Relaxed surfaces of Ni3SiB (C2/m)

Miller indices refer to the conventional cell with roughly a = 11.7 Å, b = 2.8 Å, c = 6.1 Å, beta = 95.8°. A slab's termination, or an adsorbate's site, needn't be the most stable one. Unless it was free, the lattice is the bulk crystal's, which may come from another functional.

A (31-1) slab (10 B, 30 Ni and 10 Si atoms), relaxed in r2SCAN:
50
Lattice="6.6754 0 0 2.2856 6.7834 0 0 0 23.7896" pbc="T T F"
B 3.269 1.186 7.261
Si 6.696 3.976 7.285
Ni 4.303 6.531 7.428
Ni 2.201 4.624 7.534
Ni 5.191 2.004 7.565
Ni 6.73 6.273 7.642
Si 6.595 0.203 7.655
Ni 1.372 2.177 7.728
B 3.286 2.884 7.772
Ni 4.669 4.34 8.166
Ni 3.166 1.068 9.247
B 4.436 2.595 9.306
Si 7.808 5.264 9.408
Ni 6.396 3.281 9.696
Ni 3.334 5.953 9.658
Ni 2.508 3.465 9.837
Ni 5.585 0.753 9.855
Si 1.095 1.483 9.955
B 4.451 4.198 10.151
Ni 5.796 5.684 10.298
Ni 4.345 2.43 11.312
B 5.659 3.928 11.506
Si 2.347 6.638 11.643
Ni 2.265 0.562 11.786
Ni 7.625 4.65 11.795
Ni 6.789 2.147 12.003
Ni 3.715 4.843 11.994
Si 2.317 2.855 12.147
B 5.681 5.565 12.284
Ni 4.709 0.28 12.478
Ni 5.543 3.809 13.492
B 6.888 5.295 13.639
Si 1.283 1.227 13.835
Ni 3.469 1.957 13.935
Ni 2.156 6.028 13.953
Ni 1.33 3.54 14.131
Ni 4.943 6.212 14.094
Si 3.531 4.228 14.382
B 4.618 0.114 14.484
Ni 5.888 1.641 14.543
Ni 6.67 5.153 15.624
B 8.053 6.609 16.018
Ni 1.007 0.533 16.061
Si 2.459 2.507 16.134
Ni 4.61 3.22 16.148
Ni 3.863 0.705 16.225
Ni 2.463 4.869 16.256
Ni 7.037 2.962 16.362
B 5.785 1.523 16.529
Si 4.644 5.517 16.505

A (31-1) slab with Ni2Si4 beyond the crystal's formula (18 B, 56 Ni and 22 Si atoms), relaxed in r2SCAN:
96
Lattice="8.0799 0 0 -0.8263 11.2085 0 0 0 26.4442" pbc="T T F"
Si 7.431 1.706 8.611
B 6.961 5.94 8.552
Si 2.932 7.297 8.643
Ni 6.564 3.95 8.884
Ni 2.364 5.141 8.855
Ni 4.912 5.975 8.936
Si 6.338 7.831 8.859
Ni 5.961 10.71 8.858
Si 4.212 3.685 9.046
Ni 0.616 7.159 8.975
Si -0.069 9.528 8.977
Ni 2.158 9.452 8.964
Ni 1.192 0.522 9.148
Ni 5.281 1.591 9.12
B 0.28 5.112 9.106
B 3.902 10.816 9.2
Ni 0.829 3.199 9.504
Ni 4.437 8.807 9.477
Ni 3.315 0.634 10.31
B 7.515 4.311 10.609
Ni 6.944 6.228 10.623
B 3.04 9.993 10.623
Si 3.486 5.643 10.741
Si 7.878 0.059 10.789
Ni 2.865 3.407 10.95
Ni 2.581 7.9 11.035
Ni 6.486 9.026 10.961
Ni 7.022 2.328 11.052
Ni 1.229 5.438 11.144
Ni 5.347 4.356 11.167
Ni 0.895 9.999 11.158
Ni 4.835 11.091 11.197
Si 4.74 2.107 11.274
Si 0.34 7.74 11.294
B 0.78 3.429 11.474
B 4.373 9.076 11.488
Ni 1.308 1.498 11.619
Ni 4.924 7.126 11.621
Ni 7.428 4.499 12.629
Ni 2.951 10.116 12.643
B -0.105 2.584 12.83
B 3.517 8.198 12.835
Si 3.968 3.895 12.951
Si -0.486 9.511 12.978
Ni 7.498 0.562 13.145
Ni 3.367 1.652 13.101
Ni 3.05 6.144 13.105
Ni 6.989 7.266 13.106
Ni 5.851 2.619 13.343
Ni 1.72 3.709 13.3
Ni 1.404 8.213 13.339
Ni 5.343 9.335 13.339
Si 5.25 0.376 13.493
Si 0.798 5.968 13.466
B 1.244 1.687 13.614
B 4.875 7.281 13.609
Ni 5.442 5.363 13.801
Ni 0.965 10.98 13.816
Ni -0.169 2.772 14.825
Ni 3.468 8.353 14.823
B 0.358 0.842 14.97
B 4.02 6.403 14.956
Si 4.479 2.163 15.17
Ni 3.558 4.388 15.247
Si -0.027 7.739 15.151
Ni 7.498 5.48 15.287
Ni 7.163 10.041 15.3
Ni 3.045 11.123 15.277
Ni 2.196 1.942 15.392
Ni 5.811 7.579 15.409
Ni 6.353 0.863 15.494
Ni 1.906 6.453 15.483
Si 1.341 4.211 15.655
Si 4.907 9.837 15.703
B 5.353 5.486 15.821
Ni 1.448 9.251 15.821
B 0.877 11.168 15.835
Ni 5.904 3.636 16.135
Ni 0.309 1.071 16.94
Ni 3.955 6.672 16.968
B 4.491 4.663 17.244
Ni 3.938 2.68 17.324
Ni -0.053 3.748 17.296
B 0.032 10.367 17.338
Si 5.007 0.586 17.398
Si 0.381 5.951 17.468
Ni 6.234 6.027 17.48
Ni -0.303 8.32 17.469
Ni 3.481 9.504 17.508
Ni 2.655 0.32 17.56
Ni 2.431 4.77 17.586
Si 2.054 7.648 17.585
Ni 6.028 10.338 17.589
Si 1.787 2.565 17.833
Si 5.46 8.182 17.801
B 1.432 9.539 17.892

A (100) slab (6 B, 18 Ni and 6 Si atoms), relaxed in r2SCAN:
30
Lattice="2.8176 0 0 0 6.0517 0 0 0 30.0091" pbc="T T F"
Ni 0 3.778 7.182
Si 1.409 5.533 7.386
Ni 1.409 1.722 7.651
B 0 2.555 8.794
Ni 0 0.37 9.271
Ni 1.409 4.056 9.263
B 1.409 1.863 9.744
Ni 0 2.671 10.919
Si 0 4.911 10.984
Ni 1.409 0.638 11.512
Ni 1.409 4.308 12.741
Si 0 0.042 13.266
Ni 0 2.268 13.349
B 1.409 3.07 14.532
Ni 0 4.573 14.957
Ni 1.409 0.925 15.052
B 0 2.428 15.477
Ni 1.409 3.23 16.66
Si 1.409 5.456 16.743
Ni 0 1.19 17.268
Ni 0 4.861 18.497
Si 1.409 0.588 19.025
Ni 1.409 2.828 19.09
B 0 3.635 20.265
Ni 0 1.442 20.746
Ni 1.409 5.129 20.738
B 1.409 2.944 21.215
Ni 0 3.776 22.358
Si 0 6.017 22.623
Ni 1.409 1.72 22.827

A (201) slab (6 B, 18 Ni and 6 Si atoms), relaxed in r2SCAN:
30
Lattice="2.8176 0 0 -1.4088 8.7576 0 0 0 24.4117" pbc="T T F"
Ni 0 0.587 7.053
Ni 1.409 5.686 7.133
Ni 1.409 2.96 7.325
Si 0 7.574 7.547
B 0 4.327 7.639
Si 1.409 1.17 8.691
B 1.409 4.461 8.801
Ni 0 5.874 9.184
Ni 0 3.047 9.474
Ni 1.409 8.19 9.483
Ni 1.409 1.145 10.959
Ni 1.409 4.719 10.96
Ni 0 7.117 11.297
B 1.409 8.498 11.629
Si 0 3.003 11.72
Si 0 5.384 12.691
B 0 8.646 12.783
Ni 0 1.27 13.114
Ni 1.409 3.668 13.452
Ni 1.409 7.241 13.453
Ni 1.409 0.197 14.929
Ni 0 5.339 14.937
Ni 0 2.513 15.228
B 1.409 3.925 15.611
Si 1.409 7.217 15.72
B 0 4.06 16.773
Si 0 0.813 16.865
Ni 1.409 5.427 17.087
Ni 1.409 2.701 17.279
Ni 0 7.8 17.358

A (20-1) slab (6 B, 18 Ni and 6 Si atoms), relaxed in r2SCAN:
30
Lattice="2.8176 0 0 1.4088 7.9561 0 0 0 25.7099" pbc="T T F"
Ni 2.818 4.819 7.097
Si 1.409 0.362 7.187
Ni 1.409 2.651 7.378
Ni 1.409 6.691 8.044
B 1.409 4.554 8.395
B 2.818 3.383 8.568
Ni 2.818 1.247 8.968
Si 2.818 7.539 9.678
Ni 2.818 5.273 9.808
Ni 1.409 3.117 9.995
Ni 1.409 1.06 11.367
Si 1.409 4.602 11.644
Ni 1.409 6.875 11.584
Ni 2.818 2.91 12.401
B 2.818 0.773 12.761
B 2.818 7.591 12.949
Ni 2.818 5.454 13.309
Ni 1.409 1.49 14.126
Si 1.409 3.763 14.065
Ni 1.409 7.305 14.342
Ni 1.409 5.247 15.714
Ni 2.818 3.091 15.902
Si 2.818 0.826 16.031
Ni 2.818 7.118 16.742
B 2.818 4.982 17.142
B 1.409 3.81 17.315
Ni 1.409 1.673 17.666
Ni 1.409 5.714 18.331
Si 2.818 0.046 18.523
Ni 2.818 3.545 18.613
